Relaxed surfaces of AgSb5La6 (C2/m)

Miller indices refer to the conventional cell with roughly a = 8.0 Å, b = 13.9 Å, c = 8.0 Å, beta = 109.5°. A slab's termination, or an adsorbate's site, needn't be the most stable one. Unless it was free, the lattice is the bulk crystal's, which may come from another functional.

A (131) slab (4 Ag, 24 La and 20 Sb atoms), relaxed in r2SCAN:
48
Lattice="10.3325 0 0 4.1403 12.38 0 0 0 25.6125" pbc="T T F"
Sb 11.363 3.116 7.799
Sb 5.227 5.169 7.793
Sb 13.4 9.288 7.813
Sb 7.252 11.319 7.786
Sb 7.263 1.026 7.865
La 0.041 0.01 8.003
La 4.124 2.05 8.029
La 8.264 4.005 8.038
La 2.202 6.137 8.046
Ag 9.312 7.225 8.049
La 6.085 8.32 8.043
La 10.381 10.435 8.027
La 1.077 3.16 11.143
La 5.209 5.16 11.06
La 7.311 11.322 11.121
La 7.17 1.068 11.187
Sb 4.128 2.064 11.197
Sb 8.295 4.112 11.176
Sb 2.092 6.185 11.213
Sb 6.206 8.266 11.187
La 3.085 9.213 11.164
Sb 10.362 10.317 11.161
Ag 4.162 12.377 11.246
La 9.3 7.211 11.251
Sb 7.225 1.045 14.436
Sb 1.059 3.093 14.415
La 8.35 4.089 14.426
Ag 5.165 5.16 14.367
La 6.242 8.324 14.448
Sb 3.122 9.271 14.426
La 10.359 10.326 14.361
Sb 7.235 11.352 14.4
La 4.11 1.997 14.469
La 12.349 6.215 14.491
Sb 9.297 7.22 14.452
La 14.451 12.377 14.553
La 7.255 1.152 17.575
La 1.063 3.107 17.584
La 5.146 5.148 17.61
La 9.278 7.102 17.585
La 3.242 9.217 17.57
Ag 10.348 10.312 17.564
La 7.125 11.4 17.567
Sb 8.257 4.131 17.748
Sb 4.157 2.041 17.813
Sb 12.407 6.218 17.827
Sb 6.26 8.249 17.799
Sb 14.432 12.368 17.82

A (10-1) slab (4 Ag, 24 La and 20 Sb atoms), relaxed in r2SCAN:
48
Lattice="9.2629 0 0 0 13.8213 0 0 0 25.6049" pbc="T T F"
Sb 6.937 6.911 7.749
Sb 2.303 2.35 7.784
Sb 2.303 11.471 7.784
Sb 6.913 2.262 7.856
Sb 6.913 11.56 7.856
La 0.011 0 8.017
La 4.569 0 8.011
La 4.695 4.51 8.036
La 9.151 4.506 8.035
La 4.695 9.311 8.036
La 9.151 9.316 8.035
Ag 2.285 6.911 8.064
La 6.918 6.911 11.023
La 2.25 2.353 11.117
La 2.25 11.468 11.117
Sb 9.25 0 11.153
La 6.974 2.342 11.185
Sb 4.614 4.588 11.173
Sb 9.238 4.619 11.204
Sb 4.614 9.233 11.173
Sb 9.238 9.202 11.204
La 6.974 11.479 11.185
Ag 4.599 0 11.25
La 2.306 6.911 11.259
La 9.24 0 14.345
Sb 2.309 2.292 14.401
Sb 6.933 2.322 14.432
La 4.573 4.569 14.42
Ag 6.948 6.911 14.355
La 4.573 9.253 14.42
Sb 2.309 11.53 14.401
Sb 6.933 11.499 14.432
La 0.034 4.557 14.488
Sb 2.297 6.911 14.452
La 0.034 9.264 14.488
La 4.629 0 14.582
Ag 9.261 0 17.541
La 2.395 2.405 17.57
La 6.852 2.4 17.569
La 2.273 6.911 17.588
La 6.977 6.911 17.594
La 2.395 11.416 17.57
La 6.852 11.421 17.569
Sb 4.633 4.649 17.749
Sb 4.633 9.172 17.749
Sb 9.244 4.56 17.821
Sb 9.244 9.261 17.821
Sb 4.61 0 17.855
